Relaxed surfaces of Mg2TeS (I-42d)

Miller indices refer to the conventional cell with roughly a = 6.1 Å, c = 12.1 Å. A slab's termination, or an adsorbate's site, needn't be the most stable one. Unless it was free, the lattice is the bulk crystal's, which may come from another functional.

A (110) slab (12 Mg, 6 S and 6 Te atoms), relaxed in r2SCAN+rVV10:
24
Lattice="7.3574 0 0 -2.3794 6.9621 0 0 0 25.3907" pbc="T T F"
Te 1.389 6.931 7.06
S 6.142 3.492 7.335
Mg -0.989 5.813 7.663
Mg 4.026 2.56 7.879
Mg 0.089 2.783 9.236
S 2.438 3.515 9.467
Mg 2.301 6.006 9.519
Te 7.265 0.059 9.592
S 3.617 0.041 11.549
Mg 3.509 2.514 11.475
Te 6.103 3.523 11.597
Mg -1.102 6.28 11.9
Mg 2.577 6.28 13.491
S 7.295 0.041 13.842
Te 2.424 3.523 13.794
Mg -0.17 2.514 13.916
Te 3.587 0.059 15.799
S 6.116 3.515 15.924
Mg -1.378 6.006 15.872
Mg 3.768 2.783 16.154
Mg 0.348 2.56 17.512
Mg 2.69 5.813 17.727
S 2.463 3.492 18.055
Te -2.29 6.931 18.331

A (102) slab (20 Mg, 10 S and 10 Te atoms), relaxed in r2SCAN+rVV10:
40
Lattice="6.0519 0 0 0 17.0229 0 0 0 23.2012" pbc="T T F"
Te 6.038 12.671 6.945
Te 0.083 16.982 6.977
S 0.031 4.328 7.483
S 6.013 8.544 7.455
Mg 4.922 2.283 7.63
Mg 4.617 14.861 7.685
Mg 5.055 6.42 7.838
Mg 4.754 10.494 7.908
Mg 1.593 12.742 9.221
Mg 1.396 8.698 9.38
S 2.924 14.84 9.418
Mg 1.384 16.792 9.431
Te 2.937 2.069 9.481
Te 2.916 6.399 9.528
S 2.899 10.648 9.466
Mg 1.209 4.239 9.586
Mg 4.431 15.032 11.378
Te 5.956 12.703 11.452
S 5.986 16.968 11.469
Mg 4.726 2.08 11.601
Mg 4.131 10.592 11.601
S 5.986 4.215 11.732
Te 5.956 8.481 11.75
Mg 4.431 6.152 11.823
Mg 1.209 16.945 13.615
Te 2.937 2.092 13.72
S 2.899 10.536 13.736
Te 2.916 14.784 13.673
Mg 1.384 4.392 13.77
S 2.924 6.343 13.783
Mg 1.396 12.486 13.821
Mg 1.593 8.442 13.98
Mg 4.754 10.69 15.293
Mg 5.055 14.764 15.364
Mg 4.617 6.322 15.516
Mg 4.922 1.878 15.571
S 6.013 12.64 15.747
S 0.031 16.855 15.718
Te 0.083 4.202 16.225
Te 6.038 8.512 16.256

A (103) slab (32 Mg, 16 S and 16 Te atoms), relaxed in r2SCAN+rVV10 with the first 22 atoms held:
64
Lattice="11.2864 0 0 3.2451 11.6607 0 0 0 27.6445" pbc="T T F"
S 11.991 2.945 11.74
S 13.613 8.775 11.74
Mg 3.049 3.589 12.157
Mg 4.672 9.42 12.157
S 4.725 1.826 12.573
S 6.347 7.656 12.573
Mg 6.929 2.783 13.134
Mg 8.551 8.613 13.134
Te 8.745 0.707 13.406
Te 10.368 6.537 13.406
Mg 11.232 1.859 13.822
Mg 12.855 7.689 13.822
Te 3.102 5.419 14.239
Te 4.725 11.249 14.239
Mg 4.107 0.427 14.51
Mg 5.73 6.258 14.51
S 7.123 4.3 15.071
S 8.745 10.13 15.071
Mg 9.468 4.944 15.488
Mg 11.091 10.774 15.488
S 11.144 3.181 15.904
S 12.766 9.011 15.904
Te 1.119 2.222 7.192
Te 3.065 8.643 7.237
Mg 3.277 11.303 7.721
Mg 3.582 2.908 8.208
Mg 5.529 8.839 8.309
S 5.464 1.463 8.427
S 7.194 7.218 8.496
Mg 7.644 1.988 9.165
S 11.243 6.306 9.217
Mg 9.377 7.732 9.241
S 9.545 0.475 9.275
Mg 2.074 7.381 9.617
Mg 11.632 1.693 9.768
Te 3.802 5.117 9.918
Te 5.411 11.043 10.022
Mg 4.736 0.446 10.485
Mg 6.346 6.181 10.503
Te 8.057 4.044 10.908
Te 9.598 9.916 10.892
Mg 10.717 4.989 11.136
Mg 12.249 10.715 11.201
Mg 3.646 9.953 16.428
Mg 2.011 4.284 16.524
Te 3.826 2.117 16.73
Te 5.477 7.887 16.753
Mg 8.016 8.861 17.145
Mg 6.367 3.131 17.156
Te 8.005 0.882 17.624
Te 9.649 6.64 17.732
Mg 10.74 1.923 17.861
Mg 12.3 7.679 18.04
S 3.863 11.468 18.337
Mg 3.007 0.134 18.4
S 2.291 5.673 18.449
Mg 4.639 5.915 18.478
S 6.299 4.379 19.201
S 7.783 10.185 19.166
Mg 8.646 4.642 19.429
Mg 10.052 10.714 19.355
Mg 9.997 0.013 19.932
Te 10.402 2.78 20.442
Te 12.065 9.279 20.42

A (101) slab (24 Mg, 12 S and 12 Te atoms), relaxed in r2SCAN+rVV10 with the first 22 atoms held:
48
Lattice="7.3574 0 0 -2.3794 11.0327 0 0 0 30.5225" pbc="T T F"
Mg 0.081 1.623 11.651
Mg 2.57 7.14 11.651
Te 4.868 1.123 12.561
Te 0 6.639 12.561
Mg 3.76 3.572 13.236
Mg -1.109 9.088 13.236
Te 1.19 2.783 13.911
Te 3.679 8.299 13.911
Mg -0.136 5.041 14.821
Mg 2.353 10.557 14.821
S 4.868 4.443 15.261
S 0 9.959 15.261
Mg 1.054 0.895 15.936
Mg 3.543 6.412 15.936
S 6.058 0.586 16.611
S 1.19 6.103 16.611
Mg 4.949 2.746 17.052
Mg 0.081 8.263 17.052
Te 2.379 2.246 17.962
Te 4.868 7.762 17.962
Mg 1.271 4.695 18.637
Mg 3.76 10.212 18.637
Te -1.799 10.684 7.127
Te 3.95 1.611 8.292
Mg 6.69 1.751 8.254
Te 5.763 6.864 8.283
Mg 0.161 8.92 8.28
Mg 4.549 9.234 9.235
Mg 2.678 3.533 9.683
S 2.163 8.842 9.798
S 0.256 3.313 9.879
Mg 6.135 5.306 10.453
Mg 1.104 10.968 10.522
S -1.278 10.437 11.13
S 3.765 4.999 11.244
Te 6.154 3.622 19.419
Te 1.193 9.374 19.382
Mg 5.043 6.101 20.126
Mg 1.995 0.509 20.253
S 2.634 5.482 20.5
Mg 3.664 3.292 20.657
S 4.727 10.827 20.781
Mg 1.304 7.361 21.529
S -1.024 6.921 21.945
Mg 2.481 10.865 21.871
S 3.188 1.5 22.061
Mg 4.959 8.798 22.196
Te 2.617 8.726 23.541
